Relaxed structures: I4/mmm Bi2O2Se(101) on Immm Na2PtO2(011)

3 cells of Bi2O2Se(101) on 5 of Na2PtO2(011), with [11-1] along [31-1]; the film is strained by +4.6% and +4.2% in the plane and −3.4% along its normal. The learned potential PET-MAD placed the film on the substrate, for up to three pairs of terminations. DFT then relaxed up to 6 Å on each side of the interface, with the rest of the substrate held and the rest of the film rigid, and the same atoms of each slab alone.

The interface (36 Bi, 50 Na, 86 O, 25 Pt and 18 Se atoms), relaxed in r2SCAN+rVV10:
215
Lattice="-4.7039 -5.1972 0 6.2719 -10.3944 0 0 0 53.76" pbc="T T F"
Na -1.568 -10.381 6.517
Na 1.568 -10.381 6.517
Na 4.704 -10.381 6.517
Na -3.136 -5.184 6.517
Na 0 -5.184 6.517
O 1.566 -14.081 7.139
O -0.002 -8.884 7.139
O 3.134 -8.884 7.139
O -1.57 -3.686 7.139
O 1.566 -3.687 7.139
Pt -0.003 -12.91 7.742
Pt 3.133 -12.91 7.742
Pt -1.571 -7.713 7.742
Pt 1.565 -7.713 7.742
Pt -0.003 -2.516 7.742
O 1.564 -11.724 8.328
O 4.7 -11.724 8.328
O -3.14 -6.527 8.328
O -0.004 -6.527 8.328
O 3.132 -6.527 8.328
Na 1.561 -15.356 9.09
Na -0.007 -10.159 9.09
Na 3.129 -10.159 9.09
Na -1.575 -4.961 9.09
Na 1.561 -4.961 9.09
Na 1.566 -12.387 10.514
Na -3.138 -7.19 10.514
Na -0.002 -7.19 10.514
Na 3.134 -7.19 10.514
Na -1.569 -1.993 10.514
O 0 -10.837 11.257
O 3.136 -10.837 11.257
O -1.568 -5.64 11.257
O 1.568 -5.64 11.257
O 0 -0.443 11.257
Pt -1.568 -9.646 11.835
Pt 1.568 -9.646 11.835
Pt 4.704 -9.646 11.835
Pt -3.136 -4.449 11.835
Pt 0 -4.449 11.835
O 1.568 -13.651 12.414
O 0 -8.454 12.414
O 3.136 -8.454 12.414
O -1.568 -3.257 12.414
O 1.568 -3.257 12.414
Na 0 -12.117 13.158
Na 3.136 -12.117 13.158
Na -1.568 -6.92 13.158
Na 1.568 -6.92 13.158
Na 0 -1.723 13.158
Na 1.568 -14.353 14.596
Na 0 -9.156 14.596
Na 3.136 -9.156 14.596
Na -1.568 -3.959 14.596
Na 1.568 -3.959 14.596
O 0 -12.819 15.34
O 3.136 -12.819 15.34
O -1.568 -7.622 15.34
O 1.568 -7.622 15.34
O 0 -2.425 15.34
Pt 1.568 -11.628 15.919
Pt 4.704 -11.628 15.919
Pt -3.136 -6.43 15.919
Pt 0 -6.431 15.919
Pt 3.136 -6.431 15.919
O 0 -10.436 16.497
O 3.136 -10.436 16.497
O -1.568 -5.239 16.497
O 1.568 -5.239 16.497
O 0 -0.042 16.497
Na -1.568 -8.902 17.241
Na 1.568 -8.902 17.241
Na 4.704 -8.902 17.241
Na -3.136 -3.705 17.241
Na 0 -3.705 17.241
Na 0 -11.138 18.679
Na 3.136 -11.138 18.679
Na -1.568 -5.941 18.679
Na 1.568 -5.941 18.679
Na 0 -0.744 18.679
O -1.568 -9.604 19.423
O 1.568 -9.604 19.423
O 4.704 -9.604 19.423
O -3.136 -4.407 19.423
O 0 -4.407 19.423
Pt 1.568 -13.61 20.002
Pt 0 -8.412 20.002
Pt 3.136 -8.412 20.002
Pt -1.568 -3.215 20.002
Pt 1.568 -3.215 20.002
O -0.001 -12.434 20.589
O 3.136 -12.431 20.584
O -1.569 -7.228 20.581
O 1.567 -7.236 20.59
O 0 -2.04 20.598
Na 1.565 -10.872 21.298
Na 4.692 -10.883 21.329
Na -3.142 -5.696 21.339
Na 0.008 -5.684 21.322
Na 3.131 -5.668 21.279
Na 3.093 -13.13 22.787
Na -1.617 -7.928 22.762
Na 1.63 -7.882 22.815
Na 4.625 -7.887 22.826
Na -0.023 -2.773 22.819
O 1.554 -11.521 23.44
O 3.119 -6.253 23.431
O 4.689 -11.594 23.51
O -0.05 -6.332 23.497
O -3.175 -6.4 23.561
Pt -0.013 -10.337 24.029
Pt 3.146 -10.373 24.056
Pt 6.237 -10.418 24.135
Pt 1.53 -5.156 24.094
Pt -1.629 -5.201 24.165
O -1.59 -9.194 24.686
O 1.614 -9.223 24.724
O 4.694 -9.203 24.704
O -3.214 -4.013 24.756
O -0.072 -4.049 24.805
Na 0.024 -7.724 25.236
Na 1.4 -12.575 25.395
Na -1.679 -2.421 25.489
Na 1.484 -2.62 25.561
Na -0.966 -10.277 26.635
Bi 2.626 -8.597 26.808
Bi 1.47 -15.091 27.083
Bi -1.032 -5.64 27.147
O 0.456 -8.519 27.295
O -3.466 -6.441 27.328
O 3.809 -10.346 27.363
Se -2.14 -3.44 28.142
Se 0.545 -12.245 28.173
Se 1.458 -5.041 28.23
O -1.328 -6.917 29.059
O 5.864 -10.527 29.214
O 2.348 -8.806 29.161
Bi 0.093 -8.769 29.398
Bi 1.153 -1.955 29.406
Bi 3.605 -10.687 29.54
Bi 3.311 -7.115 30.509
Bi 2.119 -14.084 30.603
Bi -0.338 -5.29 30.643
O 0.742 -7.248 30.912
O -2.972 -5.57 30.934
O 4.383 -9.048 30.955
Se 1.079 -11.054 31.823
Se 2.113 -4.098 31.846
Se -1.517 -2.393 31.843
O 1.775 -14.592 32.764
O 2.821 -7.662 32.764
O -0.838 -5.93 32.764
Bi 4.161 -9.59 33.17
Bi 0.503 -7.858 33.17
Bi -3.156 -6.126 33.17
Bi 2.57 -12.911 34.104
Bi -1.089 -11.178 34.104
Bi -0.044 -4.249 34.104
O 0.237 -13.114 34.511
O 1.282 -6.184 34.511
O -2.376 -4.452 34.511
Se 1.781 -9.843 35.421
Se -1.877 -8.111 35.421
Se -0.832 -1.181 35.421
O 2.303 -13.479 36.342
O 3.348 -6.55 36.342
O -0.311 -4.817 36.342
Bi 4.689 -8.478 36.748
Bi 1.03 -6.746 36.748
Bi -2.629 -5.013 36.748
Bi 3.097 -11.799 37.682
Bi -0.562 -10.066 37.682
Bi 0.484 -3.136 37.682
O 0.764 -12.002 38.089
O 1.81 -5.072 38.089
O -1.849 -3.34 38.089
Se 5.967 -10.464 38.999
Se 2.309 -8.731 38.999
Se -1.35 -6.999 38.999
O 2.83 -12.367 39.92
O -0.829 -10.635 39.92
O 0.217 -3.705 39.92
Bi 0.512 -12.563 40.326
Bi 1.557 -5.633 40.326
Bi -2.101 -3.901 40.326
Bi 3.624 -10.686 41.26
Bi -0.034 -8.954 41.26
Bi 1.011 -2.024 41.26
O 1.292 -10.89 41.667
O 2.337 -3.96 41.667
O -1.322 -2.228 41.667
Se 1.791 -14.548 42.578
Se 2.836 -7.619 42.578
Se -0.823 -5.886 42.578
O 3.319 -11.296 43.487
O -0.339 -9.564 43.487
O 0.706 -2.634 43.487
Bi 1.16 -11.745 43.809
Bi 2.205 -4.815 43.809
Bi -1.453 -3.083 43.809
Bi 4.137 -9.818 45.014
Bi 0.478 -8.086 45.014
Bi -3.18 -6.353 45.014
O 1.758 -9.932 45.272
O -1.901 -8.199 45.272
O -0.855 -1.27 45.272
Se 2.133 -13.28 46.186
Se 3.178 -6.351 46.186
Se -0.481 -4.618 46.186
O 3.728 -10.461 47.042
O 0.069 -8.728 47.042
O -3.59 -6.996 47.042
Bi 1.625 -10.802 47.258
Bi -2.033 -9.069 47.258
Bi -0.988 -2.14 47.258

The strained slab of I4/mmm Bi2O2Se(101) alone (36 Bi, 36 O and 18 Se atoms), relaxed in r2SCAN+rVV10:
90
Lattice="-4.7039 -5.1972 0 6.2719 -10.3944 0 0 0 33.6" pbc="T T F"
Bi 1.461 -14.821 6.733
Bi 2.506 -7.891 6.734
Bi -1.152 -6.159 6.733
O 4.04 -9.936 6.942
O 0.382 -8.204 6.942
O -3.277 -6.472 6.942
Se 0.881 -12.336 7.781
Se 1.926 -5.406 7.781
Se -1.732 -3.674 7.781
O 5.992 -10.492 8.7
O 2.334 -8.759 8.7
O -1.325 -7.027 8.7
Bi 3.644 -10.564 8.962
Bi -0.014 -8.832 8.962
Bi 1.031 -1.903 8.961
Bi 1.862 -13.778 10.203
Bi 2.907 -6.848 10.203
Bi -0.751 -5.116 10.203
O 4.439 -9.124 10.53
O 0.78 -7.391 10.53
O -2.878 -5.659 10.53
Se 1.287 -11.178 11.431
Se 2.333 -4.248 11.431
Se -1.326 -2.516 11.431
O 1.757 -14.587 12.369
O 2.802 -7.658 12.369
O -0.857 -5.925 12.369
Bi 4.143 -9.586 12.775
Bi 0.484 -7.854 12.775
Bi -3.175 -6.121 12.775
Bi 2.551 -12.906 13.709
Bi 3.596 -5.977 13.709
Bi -0.062 -4.245 13.709
O 0.218 -13.11 14.116
O 1.264 -6.18 14.116
O -2.395 -4.448 14.116
Se 1.763 -9.839 15.026
Se -1.896 -8.107 15.026
Se -0.851 -1.177 15.026
O 2.284 -13.475 15.947
O 3.329 -6.545 15.947
O -0.329 -4.813 15.947
Bi 4.67 -8.474 16.353
Bi 1.011 -6.742 16.353
Bi -2.647 -5.009 16.353
Bi 3.078 -11.794 17.287
Bi -0.58 -10.062 17.287
Bi 0.465 -3.132 17.287
O 0.746 -11.997 17.694
O 1.791 -5.068 17.694
O -1.868 -3.336 17.694
Se 5.949 -10.459 18.604
Se 2.29 -8.727 18.604
Se -1.369 -6.994 18.604
O 2.811 -12.363 19.525
O -0.847 -10.63 19.525
O 0.198 -3.701 19.525
Bi 0.493 -12.559 19.931
Bi 1.539 -5.629 19.931
Bi -2.12 -3.897 19.931
Bi 3.606 -10.682 20.865
Bi -0.053 -8.95 20.865
Bi 0.992 -2.02 20.865
O 1.273 -10.885 21.272
O 2.318 -3.956 21.272
O -1.34 -2.223 21.272
Se 1.772 -14.544 22.182
Se 2.817 -7.614 22.182
Se -0.841 -5.882 22.182
O 3.301 -11.292 23.091
O -0.358 -9.56 23.091
O 0.687 -2.63 23.091
Bi 1.141 -11.74 23.414
Bi 2.187 -4.811 23.414
Bi -1.472 -3.078 23.414
Bi 4.118 -9.814 24.619
Bi 0.46 -8.081 24.619
Bi -3.199 -6.349 24.619
O 1.74 -9.928 24.877
O -1.919 -8.195 24.877
O -0.874 -1.266 24.877
Se 2.114 -13.276 25.791
Se 3.159 -6.346 25.791
Se -0.499 -4.614 25.791
O 3.709 -10.456 26.647
O 0.05 -8.724 26.647
O -3.608 -6.992 26.647
Bi 1.607 -10.798 26.863
Bi -2.052 -9.065 26.863
Bi -1.006 -2.136 26.863
